Relaxed surfaces of Hf2BO (R-3m)

Miller indices refer to the conventional cell with roughly a = 3.3 Å, c = 16.3 Å. A slab's termination, or an adsorbate's site, needn't be the most stable one. Unless it was free, the lattice is the bulk crystal's, which may come from another functional.

A (10-14) slab (7 B, 14 Hf and 7 O atoms), relaxed in r2SCAN:
28
Lattice="3.3231 0 0 0 6.632 0 0 0 29.165" pbc="T T F"
B 1.662 4.915 7.47
O 1.662 1.66 7.595
Hf 0 3.353 7.688
Hf 0 6.578 7.66
O 0 3.299 9.793
Hf 1.662 1.573 9.924
Hf 1.662 5.048 9.891
B 0 6.616 9.885
Hf 0 0.055 12.192
B 1.662 1.669 12.246
Hf 0 3.26 12.269
O 1.662 4.99 12.28
Hf 1.662 1.725 14.529
O 0 0.014 14.582
B 0 3.33 14.582
Hf 1.662 4.936 14.636
O 1.662 1.67 16.885
Hf 0 3.401 16.896
B 1.662 4.991 16.919
Hf 0 6.605 16.973
Hf 1.662 5.087 19.241
B 0 0.045 19.28
Hf 1.662 1.612 19.274
O 0 3.362 19.372
Hf 0 0.083 21.505
Hf 0 3.307 21.477
O 1.662 5.001 21.57
B 1.662 1.746 21.695

A (0001) slab (6 B, 12 Hf and 6 O atoms), relaxed in r2SCAN:
24
Lattice="3.3231 0 0 0 5.7558 0 0 0 31.2277" pbc="T T F"
O 0 0.059 7.835
Hf 1.662 4.895 8.791
Hf 0 1.833 8.892
B 1.662 0.958 10.223
B 0 3.848 10.203
Hf 1.662 2.899 11.462
Hf 0 5.737 11.524
O 0 1.935 12.927
O 1.662 4.779 12.92
Hf 1.662 0.963 14.328
Hf 0 3.836 14.322
B 0 0 15.614
B 1.662 2.878 15.614
Hf 0 1.92 16.906
Hf 1.662 4.793 16.899
O 1.662 0.976 18.308
O 0 3.821 18.301
Hf 0 0.019 19.704
Hf 1.662 2.856 19.765
B 0 1.908 21.025
B 1.662 4.798 21.004
Hf 0 3.923 22.335
Hf 1.662 0.861 22.437
O 0 5.696 23.393

A (01-12) slab (6 B, 12 Hf and 6 O atoms), relaxed in r2SCAN:
24
Lattice="3.3231 0 0 0 5.7394 0 0 0 31.227" pbc="T T F"
Hf 0 3.181 7.745
B 1.662 4.4 8.633
O 0 1.714 9.13
Hf 0 5.437 9.952
Hf 1.662 2.69 10.35
B 0 3.748 11.547
O 1.662 0.86 11.583
Hf 1.662 4.681 12.819
Hf 0 1.896 12.976
B 1.662 2.839 14.256
O 0 5.693 14.263
Hf 0 3.743 15.563
Hf 1.662 1.002 15.664
B 0 1.905 16.971
O 1.662 4.791 16.964
Hf 1.662 2.848 18.251
Hf 0 0.063 18.409
O 0 3.884 19.644
B 1.662 0.996 19.68
Hf 0 2.055 20.877
Hf 1.662 5.047 21.275
O 1.662 3.031 22.097
B 0 0.345 22.594
Hf 1.662 1.564 23.482

A (20-25) slab (16 B, 32 Hf and 16 O atoms), relaxed in r2SCAN:
64
Lattice="6.6462 0 0 -1.6616 11.8341 0 0 0 25.5236" pbc="T T F"
O 0 7.796 7.818
Hf 1.597 9.103 8.041
Hf 5.049 9.103 8.041
B 3.323 10.662 8.12
B 0.001 10.691 8.184
Hf -0.011 0.426 8.661
Hf 3.333 0.427 8.66
O 4.989 2.037 8.898
O 1.658 2.052 8.887
Hf 0.002 3.625 9.333
Hf 3.322 3.628 9.354
B 1.677 5.186 9.393
B 4.969 5.184 9.395
Hf 0 6.736 9.662
Hf 3.324 6.803 9.817
O 1.648 8.623 10.1
O 4.997 8.625 10.1
Hf 3.324 10.29 10.5
Hf 0 10.303 10.556
B 1.668 11.828 10.844
B 4.979 11.828 10.844
Hf 1.661 1.541 11.207
Hf 4.986 1.54 11.211
O 0.007 3.229 11.416
O 3.317 3.231 11.429
Hf 1.649 4.949 11.79
Hf 4.998 4.944 11.788
B -0.001 6.507 12.009
B 3.324 6.5 12.033
Hf 1.65 8.056 12.392
Hf 4.995 8.055 12.392
O 0.001 9.742 12.77
O 3.322 9.759 12.754
Hf 1.673 11.445 13.132
Hf 4.974 11.446 13.132
B 1.661 1.166 13.49
B 4.985 1.16 13.514
Hf -0.014 2.723 13.735
Hf 3.336 2.717 13.733
O 1.668 4.435 14.094
O 4.978 4.438 14.108
Hf -0.001 6.126 14.312
Hf 3.324 6.126 14.316
B 1.655 7.672 14.68
B 4.991 7.672 14.68
Hf -0.001 9.211 15.024
Hf 3.323 9.198 14.968
O 1.676 10.878 15.423
O 4.972 10.876 15.424
Hf 1.661 0.864 15.707
Hf 4.985 0.93 15.861
B 0.016 2.482 16.129
B 3.307 2.481 16.131
Hf 1.663 4.039 16.17
Hf 4.983 4.042 16.191
O -0.005 5.629 16.625
O 3.327 5.614 16.636
Hf 1.651 7.239 16.863
Hf 4.996 7.241 16.863
B 3.322 8.809 17.34
B 0 8.839 17.404
Hf 1.726 10.398 17.482
Hf 4.92 10.398 17.482
O 3.324 11.704 17.705

A (10-17) slab (14 B, 28 Hf and 14 O atoms), relaxed in r2SCAN:
56
Lattice="6.6462 0 0 -1.6616 8.6228 0 0 0 27.6375" pbc="T T F"
O 0.001 4.809 7.706
Hf 1.585 3.486 8.056
Hf 5.063 3.484 8.054
B 0.005 1.84 8.405
B 3.322 1.835 8.355
Hf 1.677 0.401 9.01
Hf 4.974 0.402 8.999
O 1.692 7.417 9.383
O 4.949 7.401 9.369
Hf -0.003 5.71 9.699
Hf 3.326 5.785 9.804
B 1.658 4.158 10.209
B 4.989 4.159 10.206
Hf 3.321 2.652 10.612
Hf 0.002 2.629 10.666
O 4.974 0.932 11.049
O 1.677 0.937 11.063
Hf 1.652 7.911 11.634
Hf 4.996 7.908 11.627
B -0.001 6.364 12
B 3.325 6.374 12.004
Hf 1.658 4.83 12.417
Hf 4.99 4.825 12.406
O 0 3.207 12.924
O 3.325 3.184 12.885
Hf 1.664 1.548 13.419
Hf 4.98 1.566 13.44
B 6.644 0.002 13.816
B 1.664 8.621 13.822
Hf -0.003 7.075 14.218
Hf 3.328 7.056 14.198
O 1.662 5.415 14.713
O 4.983 5.439 14.752
Hf 0.004 3.792 15.221
Hf 3.318 3.798 15.231
B 4.983 2.249 15.634
B 1.662 2.259 15.637
Hf 0.009 0.712 16.004
Hf 3.312 0.715 16.01
O -0.015 7.686 16.574
O 3.334 7.691 16.589
Hf 1.66 5.994 16.971
Hf 4.986 5.971 17.026
B 0.004 4.464 17.429
B 3.318 4.464 17.432
Hf 4.982 2.838 17.834
Hf 1.665 2.913 17.938
O -0.031 1.206 18.254
O 3.358 1.222 18.269
Hf -0.016 8.222 18.628
Hf 3.334 8.221 18.639
B 1.657 6.782 19.232
B 4.986 6.787 19.283
Hf 0.076 5.137 19.582
Hf 3.245 5.139 19.584
O 1.661 3.813 19.932

A (0001) slab (3 B, 6 Hf and 3 O atoms), relaxed in r2SCAN with the first 4 atoms held:
12
Lattice="3.3231 0 0 -1.6616 2.8779 0 0 0 29.8051" pbc="T T F"
Hf 0 1.919 12.909
B 1.662 0.959 14.191
Hf 0 0 15.473
O 0 1.919 16.896
Hf 0 0 7.48
B 0 1.919 8.773
Hf 1.662 0.959 10.073
O 0 0 11.515
Hf 1.662 0.959 18.355
B 0 0 19.567
Hf 0 1.919 21.073
O 1.662 0.959 21.955

A (10-17) slab (7 B, 14 Hf and 7 O atoms), relaxed in r2SCAN with the first 10 atoms held:
28
Lattice="3.3231 0 0 -1.6616 8.6228 0 0 0 27.1314" pbc="T T F"
Hf 1.662 7.933 11.617
B 0 6.382 12.013
Hf 1.662 4.83 12.41
O 0 3.191 12.916
Hf 1.662 1.551 13.422
B 0 0 13.819
Hf 0 7.071 14.215
O 1.662 5.432 14.721
Hf 0 3.793 15.227
B 1.662 2.241 15.624
O 0 4.866 7.755
Hf 1.662 3.596 8.057
B 0 1.846 8.397
Hf 1.662 0.43 8.961
O 1.661 7.419 9.373
Hf 0 5.744 9.731
B 1.662 4.164 10.219
Hf 0 2.631 10.626
O 1.662 0.941 11.033
Hf 0 0.704 15.991
O 0 7.685 16.571
Hf 1.662 5.954 16.997
B 0 4.448 17.45
Hf 1.662 2.84 17.857
O 0 1.18 18.218
Hf 0 8.215 18.611
B 1.662 6.767 19.249
Hf 0 5.197 19.593

A (1 0 -1 10) slab (8 B, 16 Hf and 8 O atoms), relaxed in r2SCAN with the first 13 atoms held:
32
Lattice="3.3231 0 0 0 11.0129 0 0 0 26.9538" pbc="T T F"
Hf 0 8.026 11.618
Hf 1.662 2.451 11.741
B 0 0.986 12.386
O 1.662 6.492 12.386
Hf 1.662 10.533 13.032
Hf 0 4.958 13.154
B 1.662 3.492 13.8
O 0 8.999 13.8
Hf 0 2.027 14.445
Hf 1.662 7.465 14.568
O 1.662 0.493 15.213
B 0 5.999 15.213
Hf 1.662 4.534 15.859
Hf 0 5.896 7.547
B 1.662 4.404 8.14
Hf 1.662 8.429 8.882
Hf 0 3.085 9.008
O 1.662 1.563 9.64
B 0 6.979 9.559
Hf 1.662 5.555 10.245
Hf 0 0.032 10.308
O 0 3.947 10.943
B 1.662 9.5 10.934
Hf 0 9.918 15.939
O 0 2.911 16.543
B 1.662 8.507 16.589
Hf 1.662 1.384 17.185
Hf 0 6.886 17.424
O 1.662 5.642 17.746
B 0 0.075 17.975
Hf 1.662 9.423 18.628
O 0 8.232 19.127

A (1 0 -1 10) slab (8 B, 16 Hf and 8 O atoms), relaxed in r2SCAN:
32
Lattice="3.3231 0 0 0 11.0129 0 0 0 26.1858" pbc="T T F"
Hf 0 5.857 7.566
B 1.662 4.391 8.171
O 0 9.88 8.411
Hf 1.662 8.63 8.809
Hf 0 3.049 9.049
B 0 6.982 9.538
O 1.662 1.549 9.6
Hf 1.662 5.596 10.242
Hf 0 10.976 10.228
O 0 3.966 10.946
B 1.662 9.495 10.954
Hf 0 8.029 11.617
Hf 1.662 2.436 11.765
B 0 0.97 12.37
O 1.662 6.508 12.384
Hf 1.662 10.524 13.008
Hf 0 4.967 13.177
B 1.662 3.508 13.816
O 0 8.983 13.802
Hf 0 2.042 14.421
Hf 1.662 7.462 14.568
O 1.662 0.512 15.24
B 0 5.996 15.232
Hf 0 9.895 15.944
Hf 1.662 4.515 15.958
O 0 2.929 16.586
B 1.662 8.509 16.648
Hf 1.662 1.429 17.136
Hf 0 6.861 17.377
O 1.662 5.611 17.775
B 0 0.087 18.015
Hf 1.662 9.634 18.62

A (12-38) slab (11 B, 22 Hf and 11 O atoms), relaxed in r2SCAN:
44
Lattice="6.632 0 0 3.3018 8.137 0 0 0 26.4369" pbc="T T F"
Hf 2.907 0.951 7.658
B 8.015 7.974 8.296
Hf 7.928 3.733 8.626
O 4.884 7.846 8.609
B 3.114 2.591 9.185
Hf 3.062 6.782 9.362
O 6.579 2.593 9.645
Hf 6.473 6.673 9.559
Hf 4.818 1.294 10.083
B 8.201 5.292 10.224
Hf 1.581 1.247 10.458
O 4.834 5.466 10.504
Hf 3.223 3.955 11.125
O 3.257 7.979 11.104
B 6.602 8.082 11.3
Hf 6.584 3.986 11.394
O 4.921 2.69 12.24
Hf 8.217 6.683 12.198
B 1.641 2.677 12.262
Hf 4.966 6.74 12.36
Hf 3.29 1.311 13.097
O 3.288 5.417 13.218
B 6.604 5.417 13.218
Hf 6.615 1.386 13.34
Hf 8.241 4.094 14.077
B 1.633 0.02 14.175
O 4.984 0.007 14.197
Hf 4.99 4.151 14.239
Hf 6.623 6.848 15.043
B 6.606 2.752 15.136
O 3.318 2.855 15.333
Hf 3.352 6.879 15.312
O 8.373 5.368 15.933
Hf 1.692 1.45 15.979
B 5.006 5.542 16.213
Hf 5.087 1.403 16.354
O 3.326 0.104 16.792
Hf 6.734 4.161 16.878
Hf 3.514 4.052 17.075
B 0.16 0.105 17.252
O 1.691 2.988 17.827
Hf 5.279 7.101 17.811
B 5.192 2.86 18.141
Hf 6.998 1.746 18.779

A (01-13) slab (26 B, 52 Hf and 26 O atoms), relaxed in r2SCAN with the first 42 atoms held:
104
Lattice="6.6462 0 0 1.6616 18.3814 0 0 0 27.214" pbc="T T F"
B 3.323 2.973 11.49
B 6.646 2.973 11.49
Hf 1.662 13.645 11.734
Hf 4.985 13.645 11.734
O 1.662 5.811 11.913
O 4.985 5.811 11.913
Hf 3.323 16.359 12.092
Hf 6.646 16.359 12.092
B 3.323 8.65 12.337
B 6.646 8.65 12.337
Hf 3.323 0.94 12.581
Hf 6.646 0.94 12.581
O 1.662 11.488 12.76
O 4.985 11.488 12.76
Hf 1.662 3.654 12.939
Hf 4.985 3.654 12.939
B 3.323 14.326 13.184
B 6.646 14.326 13.184
Hf 3.323 6.617 13.428
Hf 6.646 6.617 13.428
O 1.662 17.165 13.607
O 4.985 17.165 13.607
Hf 1.662 9.331 13.786
Hf 4.985 9.331 13.786
B 1.662 1.621 14.03
B 4.985 1.621 14.03
Hf 3.323 12.293 14.275
Hf 6.646 12.293 14.275
O 3.323 4.46 14.454
O 6.646 4.46 14.454
Hf 1.662 15.007 14.633
Hf 4.985 15.007 14.633
B 1.662 7.298 14.877
B 4.985 7.298 14.877
Hf 3.323 17.97 15.122
Hf 6.646 17.97 15.122
O 3.323 10.136 15.301
O 6.646 10.136 15.301
Hf 3.323 2.303 15.479
Hf 6.646 2.303 15.479
B 1.662 12.974 15.724
B 4.985 12.974 15.724
Hf 3.324 3.03 7.642
Hf 6.614 3.052 7.64
B 1.692 15.906 8.088
B 3.116 16.723 8.093
Hf 3.321 8.765 8.534
Hf 6.647 8.766 8.534
O 3.342 1.318 8.731
O 6.575 1.368 8.749
B 1.653 4.094 8.709
B 4.971 4.102 8.736
Hf 3.289 14.708 9.335
Hf 6.695 14.76 9.333
Hf 4.759 17.593 9.35
Hf 1.662 17.695 9.518
O 3.319 7.062 9.631
O 6.646 7.063 9.63
B 1.66 9.823 9.605
B 4.985 9.825 9.603
Hf 4.976 2.135 10.13
Hf 1.655 2.161 10.112
Hf 3.314 4.922 10.191
Hf 6.632 4.925 10.2
O 6.657 12.891 10.448
O 3.312 12.846 10.476
B 4.991 15.659 10.557
B 1.645 15.647 10.668
O 1.693 0.068 10.903
Hf 1.661 7.829 10.991
Hf 4.984 7.828 10.991
O 5.044 0.131 11.13
Hf 3.323 10.658 11.093
Hf 6.646 10.658 11.096
Hf 1.661 5.298 16.109
Hf 4.984 5.299 16.11
Hf 3.322 8.123 16.222
Hf 6.647 8.123 16.222
O 3.345 15.869 16.165
O 6.618 15.866 16.159
B 3.323 0.3 16.592
B 6.645 0.299 16.595
O 1.662 3.003 16.796
O 4.986 3.002 16.802
Hf 4.984 11.048 17.036
Hf 1.662 11.05 17.035
Hf 3.32 13.824 17.086
Hf 6.65 13.825 17.082
B 3.323 6.121 17.604
B 6.646 6.119 17.605
O 1.662 8.892 17.58
O 4.984 8.893 17.578
Hf 1.671 16.699 17.69
Hf 4.984 16.696 17.668
Hf 1.665 1.149 17.863
Hf 4.981 1.157 17.862
B 3.324 11.887 18.504
B 6.645 11.881 18.508
O 1.66 14.678 18.49
O 4.984 14.673 18.483
Hf 1.661 7.185 18.674
Hf 4.984 7.186 18.674
Hf 1.661 12.953 19.573
Hf 4.985 12.955 19.574
